Relaxed structures: amorphous Si35Ge5Se60

A learned potential made each cell by melting and quenching, and DFT then relaxed it at 0 K.

A cell of the glass, with its volume free (5 Ge, 60 Se and 35 Si atoms), relaxed in r2SCAN+rVV10:
100
Lattice="14.4649 0 0 0 14.4649 0 0 0 14.4649" pbc="T T T"
Se 7.209 13.31 0.027
Ge 8.734 7.197 0.305
Se 6.277 7.851 0.445
Se 12.542 9.172 0.598
Si 0.246 8.458 0.756
Si 10.904 0.794 1.07
Se 8.439 4.741 1.215
Se 11.542 13.098 1.431
Si 2.085 4.369 1.538
Si 6.505 9.732 1.708
Se 12.856 1.794 1.837
Se 0.772 13.02 1.754
Se 8.944 1.397 2.264
Se 2.846 6.365 2.319
Se 4.507 14.185 2.445
Si 13.336 14.099 2.462
Se 4.439 10.333 2.669
Ge 0.738 7.443 2.866
Se 9.592 7.759 2.861
Si 8.331 5.807 3.138
Se 1.459 3.057 3.24
Se 5.197 3.272 3.287
Se 8.738 12.186 3.307
Se 13.378 5.974 3.411
Si 7.537 8.647 3.529
Si 4.41 12.353 3.748
Ge 10.724 2.716 3.924
Se 6.373 6.715 3.902
Si 0.653 12.378 3.945
Si 8.844 14.385 4.058
Si 4.951 1.196 4.18
Se 13.74 10.557 4.379
Si 3.31 3.564 4.674
Se 13.674 13.974 4.72
Si 0.457 8.692 4.904
Se 8.783 4.406 4.976
Se 2.58 12.216 5.148
Si 6.841 0.376 5.28
Se 10.579 0.667 5.269
Si 7.937 11.624 5.364
Si 13.455 6.932 5.529
Se 7.631 9.416 5.659
Se 5.819 12.656 5.677
Se 3.343 1.497 5.761
Si 3.995 5.502 5.901
Se 11.238 7.309 6.172
Se 2.237 8.891 6.237
Se 12.212 3.644 6.271
Si 10.489 5.16 6.385
Si 2.248 6.671 7
Se 7.307 1.46 7.145
Se 9.084 12.451 7.081
Se 0.062 5.931 7.26
Se 4.773 4.195 7.76
Se 0.144 1.876 8.24
Se 9.548 4.615 8.392
Si 11.43 3.306 8.466
Se 6.559 7.586 8.497
Si 8.046 14.062 8.55
Se 10.963 1.109 8.831
Si 4.922 6.032 9.031
Se 13.309 12.768 9.032
Se 5.897 13.265 9.141
Se 2.889 7.081 9.167
Si 13.122 0.523 9.377
Se 2.356 13.805 9.92
Se 12.628 4.436 10.047
Si 14.306 2.898 10.262
Se 1.203 10.264 10.482
Si 0.658 12.51 10.493
Se 1.848 3.854 10.789
Si 6.541 7.688 10.779
Se 8.249 11.248 10.901
Si 6.016 0.118 11.033
Se 8.133 0.988 11.11
Se 5.633 5.614 11.193
Se 4.539 1.773 11.315
Se 11.538 10.046 11.258
Se 13.562 1.187 11.54
Se 5.047 9.276 11.522
Se 8.683 7.572 11.654
Se 13.368 7.037 12.027
Si 9.436 9.73 12.072
Ge 2.537 0.511 12.152
Si 6.422 10.919 12.259
Si 0.416 10.485 12.605
Se 14.341 12.691 12.668
Si 5.608 13.052 12.749
Si 12.965 9.171 12.796
Se 2.633 6.681 12.91
Si 2.111 4.459 12.966
Ge 7.962 1.36 13.507
Se 10.451 1.496 13.489
Se 3.537 13.063 13.535
Si 0.481 6.788 13.631
Se 9.536 10.206 14.332
Se 3.48 3.366 14.436
Se 0.206 4.535 14.412
Se 1.813 9.915 14.368
Si 7.38 10.983 14.402

A cell of the glass, with its volume free (5 Ge, 60 Se and 35 Si atoms), relaxed in r2SCAN+rVV10:
100
Lattice="14.7125 0 0 0 14.7125 0 0 0 14.7125" pbc="T T T"
Si 0.376 0.266 0.015
Se 11.732 2.462 0.084
Se 2.46 1.14 0.34
Se 6.549 2.042 0.316
Si 2.521 10.852 0.279
Se 9.491 14.167 0.452
Se 13.095 7.399 1.001
Si 0.613 11.891 1.286
Si 12.728 9.64 1.437
Se 6.13 12.549 1.528
Se 3.775 9.509 1.662
Si 8.73 9.705 1.7
Se 7.817 7.624 1.838
Se 14.526 13.945 1.965
Si 11.973 2.484 2.341
Si 9.48 0.015 2.652
Si 10.828 9.765 2.785
Se 14.456 10.401 2.768
Si 4.711 11.262 2.773
Si 7.563 11.382 2.864
Se 10.495 4.096 3.028
Se 13.99 3.233 3.12
Se 7.815 1.471 3.208
Si 12.876 6.93 3.198
Se 11.572 0.549 3.453
Se 3.135 12.774 3.487
Si 12.477 4.775 3.849
Si 9.104 12.8 3.899
Se 11.089 11.645 4.111
Se 0.269 7.203 4.18
Se 11.055 7.921 4.154
Se 6.108 10.406 4.355
Si 8.104 1.135 5.441
Si 2.399 12.083 5.538
Se 0.627 13.531 5.475
Se 1.586 9.989 5.914
Se 8.468 13.64 5.953
Si 14.54 6.066 6.072
Se 12.507 5.077 6.176
Se 9.551 2.717 6.294
Se 1.529 4.346 6.316
Se 6.208 1.787 6.548
Se 6.903 5.404 6.624
Se 4.622 8.068 6.605
Se 8.411 8.88 6.934
Se 4.128 12.054 7.047
Se 12.174 9.244 7.082
Se 13.452 1.497 7.156
Si 3.387 9.902 7.311
Si 7.657 3.345 7.379
Ge 0.304 14.406 7.637
Si 0.534 2.68 7.79
Se 0.483 7.35 7.872
Se 11.622 12.823 7.869
Si 7.894 6.924 8.008
Se 2.181 1.182 8.061
Si 10.3 8.578 8.206
Si 1.575 5.45 8.442
Se 9.949 6.394 8.848
Si 4.48 7.57 8.817
Si 12.156 10.782 8.778
Se 10.457 1.13 9.223
Se 3.6 5.516 9.445
Se 0.12 4.087 9.53
Se 3.226 9.339 9.539
Se 8.297 12.768 9.529
Se 7.677 3.558 9.651
Se 14.244 10.883 9.667
Si 0.065 13.113 9.687
Si 10.421 13.622 9.659
Se 5.139 0.157 9.84
Se 6.56 7.527 9.836
Se 2.29 12.797 10.029
Se 10.535 9.858 10.092
Si 8.63 1.626 10.503
Si 7.212 14.473 10.64
Se 2.277 2.111 11.394
Si 13.474 14.132 11.413
Se 13.199 1.677 11.641
Se 11.436 13.034 11.645
Ge 4.199 0.747 12.066
Ge 6.573 5.827 12.287
Ge 2.603 13.501 12.352
Se 9.246 2.251 12.588
Se 7.109 13.758 12.802
Ge 5.639 2.832 12.859
Si 0.275 13.396 13.023
Se 8.829 6.352 13.088
Si 2.262 2.877 13.529
Se 5.603 7.736 13.499
Se 1.171 9.576 13.608
Se 3.966 12.001 13.674
Si 8.048 0.792 13.935
Si 13.783 2.046 13.87
Se 0.279 3.978 13.921
Se 3.942 4.276 13.997
Si 14.452 11.337 13.963
Se 8.678 10.032 14.148
Se 12.273 10.715 14.175
Si 7.718 7.928 14.265

A cell of the glass, with its volume free (5 Ge, 60 Se and 35 Si atoms), relaxed in r2SCAN+rVV10:
100
Lattice="14.4689 0 0 0 14.4689 0 0 0 14.4689" pbc="T T T"
Si 4.773 6.704 0.013
Si 2.902 8.839 0.029
Si 13.388 0.843 0.077
Se 10.206 12.317 0.314
Se 9.137 4.427 0.43
Se 11.421 8.742 0.487
Si 6.935 3.855 0.663
Se 2.661 6.795 1.007
Se 6.54 1.654 1.113
Se 6.42 7.406 1.446
Se 3.74 10.485 1.419
Se 13.753 0.043 2.216
Si 6.481 5.345 2.427
Se 2.632 1.923 2.548
Si 9.238 3.803 2.61
Se 11.467 3.425 2.741
Si 11.132 9.182 2.747
Si 7.872 1.929 2.947
Se 9.142 0.05 3.155
Se 4.45 4.759 3.284
Se 9.012 9.598 3.407
Si 0.67 1.302 3.507
Se 12.637 10.699 3.536
Se 11.519 7.06 3.632
Se 8.18 5.365 3.991
Se 0.751 7.118 4.276
Se 14.388 3.287 4.425
Se 5.297 0.214 4.745
Si 3.282 1.267 4.669
Si 6.654 2.085 4.934
Si 12.168 2.951 4.858
Se 5.016 7.665 4.999
Si 13.218 7.454 5.191
Se 1.496 14.388 5.166
Si 5.164 3.936 5.31
Ge 9.471 8.112 5.33
Si 9.693 0.331 5.359
Ge 1.992 8.932 5.483
Si 12.94 9.731 5.617
Se 11.901 0.836 5.691
Se 4.384 11.408 5.78
Se 9.575 12.59 5.813
Se 3.29 2.981 6.188
Se 11.255 4.368 6.407
Si 5.342 9.429 6.443
Se 8.34 1.822 6.496
Se 0.298 10.56 6.544
Si 5.34 5.965 6.556
Se 7.621 9.61 6.855
Si 12.918 5.869 6.955
Se 11.125 9.625 7.079
Se 0.487 4.939 7.452
Se 7.434 5.961 7.497
Si 2.533 7.943 7.835
Ge 10.183 11.803 8.005
Si 3.993 11.72 8.073
Se 3.812 5.992 8.22
Si 7.469 7.979 8.539
Si 4.29 9.412 8.497
Se 1.942 12.538 8.82
Se 5.287 13.465 8.806
Se 12.352 6.596 9.072
Se 11.932 13.014 9.209
Ge 7.946 11.691 9.295
Se 9.514 4.268 9.445
Si 0.057 6.021 9.415
Se 5.997 3.039 9.474
Se 9.306 7.79 9.818
Se 1.326 7.875 9.814
Se 2.693 1.688 9.932
Si 3.337 13.957 9.927
Se 5.847 8.625 9.999
Se 12.404 2.065 10.621
Si 7.721 3.797 10.767
Ge 8.826 9.909 10.861
Se 8.586 13.331 11.02
Si 4.57 2.297 11.096
Si 10.589 3.33 11.231
Si 10.746 12.817 11.158
Se 0.672 4.825 11.293
Se 11.217 10.487 11.658
Se 7.094 5.706 11.89
Se 8.753 2.269 12.125
Si 13.425 3.536 12.06
Si 3.966 13.598 12.14
Se 5.676 0.636 12.216
Se 4.755 11.5 12.4
Se 3.767 3.808 12.605
Se 11.638 4.834 12.606
Se 4.428 8.258 12.888
Se 8.145 9.514 13.155
Se 13.724 13.4 13.312
Si 11.455 13.545 13.281
Si 5.643 4.794 13.418
Se 1.306 10.1 13.46
Si 10.192 10.278 13.778
Se 0.124 2.665 13.899
Si 3.055 11.528 13.977
Se 2.579 13.75 13.973
Se 11.134 1.135 14.224

A cell of the glass, with its volume free (5 Ge, 60 Se and 35 Si atoms), relaxed in r2SCAN+rVV10:
100
Lattice="14.396 0 0 0 14.396 0 0 0 14.396" pbc="T T T"
Si 3.926 0.945 0.483
Se 10.378 10.39 0.583
Se 10.003 6.026 0.907
Se 4.316 9.822 1.081
Se 5.926 1.818 1.233
Si 11.106 4.049 1.17
Se 14.047 9.484 1.233
Si 4.304 12.1 1.24
Se 13.345 4.511 1.394
Si 5.048 3.887 1.481
Se 6.592 5.441 1.998
Se 2.311 12.478 2.298
Si 2.651 0.321 2.417
Se 0.627 1.379 2.407
Se 6.234 12.428 2.422
Se 7.586 8.894 2.749
Se 3.224 3.938 2.846
Si 5.748 10.246 2.846
Se 10.092 3.428 3.129
Si 13.103 9.53 3.279
Se 11.809 7.718 3.926
Se 11.657 11.179 3.921
Se 4.029 0.458 4.237
Si 6.39 5.339 4.302
Se 0.692 9.702 4.42
Se 12.093 0.322 4.471
Si 14.177 1.334 4.531
Si 4.125 2.696 4.536
Si 11.392 2.528 4.753
Se 4.644 10.286 4.851
Se 6.328 3.152 4.971
Si 7.723 8.295 4.961
Se 13.493 3.446 5.064
Se 8.375 6.114 5.126
Se 4.556 6.502 5.069
Si 11.16 9.425 5.316
Si 5.546 8.433 5.805
Se 0.852 0.047 6.066
Se 2.754 3.395 6.233
Se 9.08 9.575 6.253
Se 0.323 6.542 6.445
Si 0.045 8.817 6.4
Se 10.006 2.422 6.493
Se 7.134 13.491 7.127
Ge 11.861 0.815 7.247
Se 12.394 9.43 7.232
Si 2.144 1.514 7.333
Se 10.774 13.007 7.477
Se 3.7 14.286 7.839
Se 1.686 9.455 7.88
Se 5.214 9.096 7.979
Si 1.401 7.235 8.336
Se 3.211 5.838 8.546
Si 5.839 0.328 8.586
Si 8.849 13.147 8.634
Se 6.585 2.518 8.672
Se 0.69 2.332 8.886
Se 6.778 5.987 9.127
Si 4.853 7.232 9.285
Ge 0.051 13.844 9.452
Se 8.915 11.015 9.585
Se 14.193 6.867 9.884
Se 13.485 11.299 9.875
Se 9.836 7.425 9.962
Se 10.022 3.286 10.149
Si 8.001 2.226 10.508
Si 7.651 7.577 10.623
Se 5.976 13.727 10.614
Si 8.207 14.318 10.589
Ge 1.759 3.78 10.676
Se 12.436 0.271 10.778
Ge 6.387 9.756 10.915
Se 3.699 2.225 11.174
Si 12.083 12.51 11.286
Se 1.745 13.29 11.301
Se 4.489 7.919 11.361
Si 9.915 11.638 11.549
Ge 5.715 4.644 11.601
Si 0.482 11.517 11.699
Se 12.626 4.739 11.818
Si 0.042 7.913 11.945
Si 12.423 8.978 12.048
Si 10.434 7.892 12.137
Se 1.631 9.616 12.167
Si 10.484 3.946 12.301
Se 7.207 2.857 12.503
Se 9.062 13.563 12.539
Se 7.302 6.471 12.751
Si 9.365 9.856 12.952
Se 0.786 2.649 13.064
Si 9.541 5.957 13.073
Si 3.127 2.585 13.319
Se 7.162 10.048 13.321
Se 13.281 12.216 13.38
Se 1.057 6.434 13.467
Si 14.035 4.66 13.608
Se 4.408 13.402 13.749
Se 4.057 4.646 13.931
Se 10.653 2.428 14.015
Si 12.43 10.022 14.078

A cell of the glass, with its volume free (5 Ge, 60 Se and 35 Si atoms), relaxed in r2SCAN+rVV10:
100
Lattice="14.4633 0 0 0 14.4633 0 0 0 14.4633" pbc="T T T"
Si 7.899 12.655 0.406
Se 10.243 8.446 0.464
Ge 12.035 10.065 0.586
Se 12.673 5.796 0.655
Se 7.124 6.725 0.73
Si 9.849 2.917 1.149
Si 8.698 9.948 1.2
Si 7.333 4.528 1.379
Se 9.818 11.953 1.458
Se 0.488 12.312 1.593
Se 6.63 13.809 1.928
Se 10.224 0.792 1.956
Se 5.412 3.732 2.355
Se 0.965 4.035 2.541
Se 9.171 4.417 2.713
Si 13.602 5.424 2.723
Si 6.692 7.475 2.875
Se 4.407 7.301 3.145
Si 8.371 0.14 3.198
Se 1.32 8.956 3.238
Se 7.752 9.461 3.249
Se 12.271 10.38 3.299
Si 0.085 10.887 3.345
Se 13.379 0.757 3.421
Si 0.676 13.787 3.353
Se 2.412 0.81 3.455
Si 0.627 2.198 3.88
Si 5.221 5.332 4.016
Si 14.316 7.37 3.989
Si 12.194 4.993 4.512
Se 7.487 1.672 4.635
Se 7.254 6.146 4.67
Se 10.776 6.789 4.742
Se 9.083 13.007 4.68
Se 11.078 3.074 4.841
Ge 12.434 8.478 4.943
Se 0.756 12.245 5.046
Se 4.028 4.165 5.565
Se 0.812 6.494 5.901
Si 8.159 0.068 6.128
Se 0.561 2.706 6.09
Si 13.87 4.698 6.098
Se 4.002 7.667 6.863
Se 11.911 0.591 7.029
Si 11.418 2.837 7.107
Se 12.002 11.664 7.082
Si 12.459 9.402 7.253
Se 6.26 13.909 7.275
Si 4.036 5.49 7.457
Se 0.321 9.638 7.563
Si 9.756 0.592 7.755
Se 12.701 4.466 8.058
Se 9.596 7.384 8.25
Se 9.51 2.807 8.361
Se 2.024 4.963 8.502
Se 6.549 9.637 8.549
Si 13.815 11.501 8.51
Se 5.8 4.939 8.763
Si 4.595 8.475 8.962
Se 0.476 13.417 8.959
Si 11.259 8.785 9.332
Se 9.452 13.383 9.264
Si 7.226 13.878 9.33
Si 8.163 8.436 9.646
Ge 3.014 10.122 9.938
Si 5.332 6.645 10.28
Se 12.518 1.329 10.425
Se 3.303 1.994 10.399
Si 12.871 10.511 10.355
Se 7.015 1.411 10.489
Se 12.387 7.08 10.467
Si 2.448 4.1 10.571
Se 9.626 9.911 10.57
Se 1.53 8.048 10.662
Se 6.105 12.472 10.721
Si 13.726 13.95 10.857
Se 7.297 7.124 11.329
Se 0.278 3.988 11.386
Si 13.796 8.587 11.393
Se 12.398 12.258 11.747
Si 3.974 5.444 11.811
Se 4.4 9.669 12.038
Si 6.566 14.29 12.047
Se 11.135 4.07 12.293
Se 0.885 0.007 12.401
Ge 11.248 1.528 12.496
Si 4.028 2.206 12.549
Se 5.507 3.944 12.626
Si 2.66 8.438 12.669
Si 0.591 2.247 12.843
Se 8.554 13.946 13.128
Se 4.862 0.312 13.476
Se 3.054 6.448 13.668
Ge 13.779 8.582 13.827
Se 2.426 2.698 14.124
Se 1.416 9.633 14.148
Se 8.008 3.049 14.245
Se 7.059 10.626 14.202
Se 13.285 1.969 14.344
Si 11.781 3.768 14.409

A cell of the glass, with its volume free (5 Ge, 60 Se and 35 Si atoms), relaxed in r2SCAN+rVV10:
100
Lattice="14.4552 0 0 0 14.4552 0 0 0 14.4552" pbc="T T T"
Si 5.869 10.426 0.534
Si 3.599 12.375 0.457
Se 13.402 3.058 0.604
Se 6.579 2.889 0.657
Se 5.103 14.11 0.835
Si 8.091 4.557 1.054
Se 14.096 9.861 1.157
Se 8.556 13.542 1.409
Se 11.777 6.42 1.501
Ge 2.757 10.298 1.614
Si 6.496 12.506 1.641
Se 10.472 10.356 1.851
Se 4.895 9.078 2.006
Se 9.703 3.277 2.104
Se 7.118 6.338 2.113
Se 3.429 2.54 2.403
Si 5.649 2.957 2.75
Se 0.375 13.344 2.714
Si 13.52 3.736 2.77
Si 12.546 10.278 2.78
Si 11.359 4.626 2.945
Si 9.655 12.243 2.901
Se 0.666 5.295 3.242
Si 5.975 5.103 3.67
Si 13.049 12.363 3.725
Se 11.221 13.696 3.774
Se 6.025 12.239 3.863
Ge 2.604 4.037 4.066
Se 2.553 10.477 4.115
Se 6.645 1.464 4.165
Se 13.948 1.959 4.17
Se 3.973 6.031 4.208
Se 12.851 8.626 4.322
Se 8.236 9.137 4.45
Si 8.058 11.438 4.441
Si 1.597 12.426 4.462
Si 11.187 4.361 5.306
Se 7.446 5.088 5.436
Se 2.957 13.917 5.385
Se 9.937 2.478 5.713
Si 7.676 2.859 5.655
Se 14.025 12.03 5.842
Si 13.137 3.144 5.94
Se 2.794 2.988 6.167
Si 13.766 9.644 6.173
Si 1.385 1.034 6.311
Si 7.715 9.62 6.595
Se 11.07 6.175 6.689
Se 8.284 11.851 6.682
Se 1.203 8.721 6.924
Se 0.028 4.612 7.123
Se 5.544 9.122 7.161
Se 6.897 1.872 7.603
Se 11.497 14.427 7.764
Si 12.781 1.875 7.858
Se 12.398 9.583 7.95
Se 5.006 5.239 8.11
Se 8.848 8.415 8.135
Si 12.537 5.191 8.162
Se 1.994 0.569 8.549
Si 6.387 3.611 8.945
Si 6.736 8.442 8.995
Se 11.522 3.382 9.135
Ge 0.044 8.953 9.116
Si 0.087 1.47 9.36
Se 8.089 4.949 9.691
Si 6.207 6.274 9.766
Se 2.267 4.513 9.95
Se 13.108 6.563 9.908
Si 11.518 14.211 10.028
Se 10.867 11.941 10.063
Se 6.42 10.213 10.425
Ge 8.554 13.109 10.579
Se 5.436 2.525 10.722
Si 0.684 3.148 10.897
Se 13.535 0.092 10.954
Se 9.843 0.662 11.248
Si 4.014 4.193 11.402
Se 9.43 8.049 11.386
Si 13.616 4.889 11.536
Se 3.024 0.03 11.747
Se 5.028 6.242 11.739
Si 7.926 9.569 11.989
Se 11.555 4.429 12.43
Si 11 11.504 12.359
Se 12.213 9.609 12.516
Se 0.896 11.553 12.517
Si 1.889 1.888 12.584
Se 8.743 11.627 12.867
Se 4.595 11.095 13.216
Se 14.452 6.205 13.255
Se 8.511 5.326 13.443
Se 3.299 3.48 13.454
Si 2.026 13.375 13.486
Si 13.515 11.075 13.75
Se 12.072 12.893 13.798
Ge 9.511 7.508 13.928
Se 7.026 8.67 13.873
Se 0.858 0.718 14.299
Si 12.733 5.095 14.283
